Relaxed surfaces of YCu6Ga6 (Immm)

Miller indices refer to the conventional cell with roughly a = 5.0 Å, b = 8.5 Å, c = 8.7 Å. A slab's termination, or an adsorbate's site, needn't be the most stable one. Unless it was free, the lattice is the bulk crystal's, which may come from another functional.

A (010) slab (12 Cu, 12 Ga and 2 Y atoms), relaxed in r2SCAN with the first 12 atoms held:
26
Lattice="5.1171 0 0 0 8.6216 0 0 0 22.4429" pbc="T T F"
Y 0 0 10.578
Ga 2.559 1.687 10.578
Ga 0 3.002 10.578
Ga 0 5.62 10.578
Ga 2.559 6.934 10.578
Ga 2.559 4.311 11.865
Cu 2.559 0 12.548
Cu 1.279 2.155 12.686
Cu 3.838 2.155 12.686
Cu 1.279 6.466 12.686
Cu 3.838 6.466 12.686
Cu 0 4.311 12.824
Ga 0 0 7.748
Ga 2.559 4.311 8.286
Cu 0 4.311 8.436
Cu 1.253 2.124 8.498
Cu 3.864 2.124 8.498
Cu 1.253 6.498 8.498
Cu 3.864 6.498 8.498
Cu 2.559 0 8.645
Ga 0 0 13.628
Y 2.559 4.311 14.821
Ga 2.559 1.278 14.855
Ga 0 2.498 14.872
Ga 0 6.124 14.872
Ga 2.559 7.344 14.855

A (010) slab (12 Cu, 12 Ga and 2 Y atoms), relaxed in r2SCAN with the first 13 atoms held:
26
Lattice="5.1171 0 0 0 8.6216 0 0 0 22.4429" pbc="T T F"
Ga 0 0 6.498
Ga 2.559 4.311 7.036
Cu 1.253 2.124 7.248
Cu 3.864 2.124 7.248
Cu 0 4.311 7.186
Cu 1.253 6.498 7.248
Cu 3.864 6.498 7.248
Cu 2.559 0 7.395
Y 0 0 9.328
Ga 2.559 1.687 9.328
Ga 0 3.002 9.328
Ga 0 5.62 9.328
Ga 2.559 6.934 9.328
Ga 2.559 4.311 10.616
Cu 2.559 0 11.211
Cu 1.272 2.163 11.407
Cu 3.845 2.163 11.407
Cu 1.272 6.459 11.407
Cu 3.845 6.459 11.407
Cu 0 4.311 11.753
Ga 0 0 12.366
Ga 2.559 1.272 13.566
Ga 0 2.458 13.625
Y 2.559 4.311 13.577
Ga 0 6.164 13.625
Ga 2.559 7.349 13.566

A (010) slab (12 Cu, 12 Ga and 2 Y atoms), relaxed in r2SCAN with the first 13 atoms held:
26
Lattice="5.1171 0 0 0 8.6216 0 0 0 22.4429" pbc="T T F"
Ga 2.559 1.278 6.338
Ga 0 2.498 6.321
Ga 0 6.124 6.321
Ga 2.559 7.344 6.338
Y 2.559 4.311 6.372
Ga 0 0 7.565
Cu 0 4.311 8.369
Cu 1.279 2.155 8.507
Cu 3.838 2.155 8.507
Cu 1.279 6.466 8.507
Cu 3.838 6.466 8.507
Cu 2.559 0 8.645
Ga 2.559 4.311 9.328
Y 0 0 10.525
Ga 2.559 1.781 10.631
Ga 0 3.024 10.613
Ga 0 5.598 10.613
Ga 2.559 6.841 10.631
Cu 2.559 0 12.481
Cu 1.247 2.122 12.699
Cu 3.87 2.122 12.699
Cu 1.247 6.499 12.699
Cu 3.87 6.499 12.699
Cu 0 4.311 12.777
Ga 2.559 4.311 12.916
Ga 0 0 13.39

A (010) slab with H2O added as an adsorbate (12 Cu, 12 Ga, 2 H, 1 O and 2 Y atoms), relaxed in r2SCAN with the first 13 atoms held:
29
Lattice="5.1171 0 0 0 8.6216 0 0 0 22.4429" pbc="T T F"
Ga 0 0 6.498
Ga 2.559 4.311 7.036
Cu 1.253 2.124 7.248
Cu 3.864 2.124 7.248
Cu 0 4.311 7.186
Cu 1.253 6.498 7.248
Cu 3.864 6.498 7.248
Cu 2.559 0 7.395
Y 0 0 9.328
Ga 2.559 1.687 9.328
Ga 0 3.002 9.328
Ga 0 5.62 9.328
Ga 2.559 6.934 9.328
Ga 2.556 4.311 10.734
Cu 2.557 0 11.2
Cu 1.268 2.164 11.405
Cu 3.848 2.164 11.401
Cu 1.268 6.458 11.405
Cu 3.848 6.458 11.401
Cu 0.004 4.311 11.782
Ga 5.112 0 12.335
Ga 2.55 1.267 13.535
Ga 2.55 7.355 13.535
Ga 5.105 2.44 13.634
Ga 5.105 6.182 13.634
Y 2.569 4.311 13.704
O 2.025 4.311 16.061
H 1.445 3.541 16.166
H 1.445 5.081 16.166

A (010) slab with H2O added as an adsorbate (12 Cu, 12 Ga, 2 H, 1 O and 2 Y atoms), relaxed in r2SCAN with the first 13 atoms held:
29
Lattice="5.1171 0 0 0 8.6216 0 0 0 22.4429" pbc="T T F"
Ga 2.559 1.278 6.338
Ga 0 2.498 6.321
Ga 0 6.124 6.321
Ga 2.559 7.344 6.338
Y 2.559 4.311 6.372
Ga 0 0 7.565
Cu 0 4.311 8.369
Cu 1.279 2.155 8.507
Cu 3.838 2.155 8.507
Cu 1.279 6.466 8.507
Cu 3.838 6.466 8.507
Cu 2.559 0 8.645
Ga 2.559 4.311 9.328
Y 0.011 0 10.59
Ga 2.562 1.767 10.623
Ga 5.102 3.017 10.605
Ga 5.104 5.605 10.609
Ga 2.562 6.853 10.624
Cu 2.541 -0.001 12.513
Cu 1.238 2.133 12.68
Cu 3.846 2.131 12.716
Cu 1.237 6.49 12.687
Cu 3.844 6.487 12.718
Cu 5.103 4.31 12.783
Ga 2.544 4.31 12.94
Ga 5.069 8.619 13.427
O 0.521 0.059 15.525
H 1.02 0.89 15.545
H 1.199 7.988 15.541

A (010) slab with NH3 added as an adsorbate (12 Cu, 12 Ga, 3 H, 1 N and 2 Y atoms), relaxed in r2SCAN with the first 13 atoms held:
30
Lattice="5.1171 0 0 0 8.6216 0 0 0 22.4429" pbc="T T F"
Ga 0 0 6.498
Ga 2.559 4.311 7.036
Cu 1.253 2.124 7.248
Cu 3.864 2.124 7.248
Cu 0 4.311 7.186
Cu 1.253 6.498 7.248
Cu 3.864 6.498 7.248
Cu 2.559 0 7.395
Y 0 0 9.328
Ga 2.559 1.687 9.328
Ga 0 3.002 9.328
Ga 0 5.62 9.328
Ga 2.559 6.934 9.328
Ga 2.559 4.311 10.715
Cu 2.558 0 11.2
Cu 1.269 2.163 11.406
Cu 3.849 2.164 11.407
Cu 1.269 6.459 11.407
Cu 3.848 6.458 11.407
Cu 0.002 4.311 11.766
Ga 5.116 0 12.335
Ga 2.558 1.267 13.533
Ga 2.558 7.353 13.535
Ga 0.001 2.451 13.638
Ga 0 6.172 13.64
Y 2.56 4.31 13.683
N 2.487 4.319 16.158
H 2.918 3.487 16.544
H 1.519 4.344 16.457
H 2.96 5.134 16.533

A (010) slab with NH3 added as an adsorbate (12 Cu, 12 Ga, 3 H, 1 N and 2 Y atoms), relaxed in r2SCAN with the first 13 atoms held:
30
Lattice="5.1171 0 0 0 8.6216 0 0 0 22.4429" pbc="T T F"
Ga 2.559 1.278 6.338
Ga 0 2.498 6.321
Ga 0 6.124 6.321
Ga 2.559 7.344 6.338
Y 2.559 4.311 6.372
Ga 0 0 7.565
Cu 0 4.311 8.369
Cu 1.279 2.155 8.507
Cu 3.838 2.155 8.507
Cu 1.279 6.466 8.507
Cu 3.838 6.466 8.507
Cu 2.559 0 8.645
Ga 2.559 4.311 9.328
Y 5.115 0 10.609
Ga 2.558 1.764 10.621
Ga 0.002 3.018 10.607
Ga 0.002 5.603 10.607
Ga 2.558 6.857 10.621
Cu 2.56 0 12.527
Cu 1.259 2.136 12.699
Cu 3.862 2.136 12.696
Cu 1.259 6.486 12.699
Cu 3.862 6.486 12.696
Cu 0.002 4.311 12.788
Ga 2.56 4.311 12.935
Ga 0.006 0 13.427
N 5.057 0.003 15.535
H 4.087 0.071 15.823
H 0.451 0.802 15.896
H 0.337 7.764 15.895
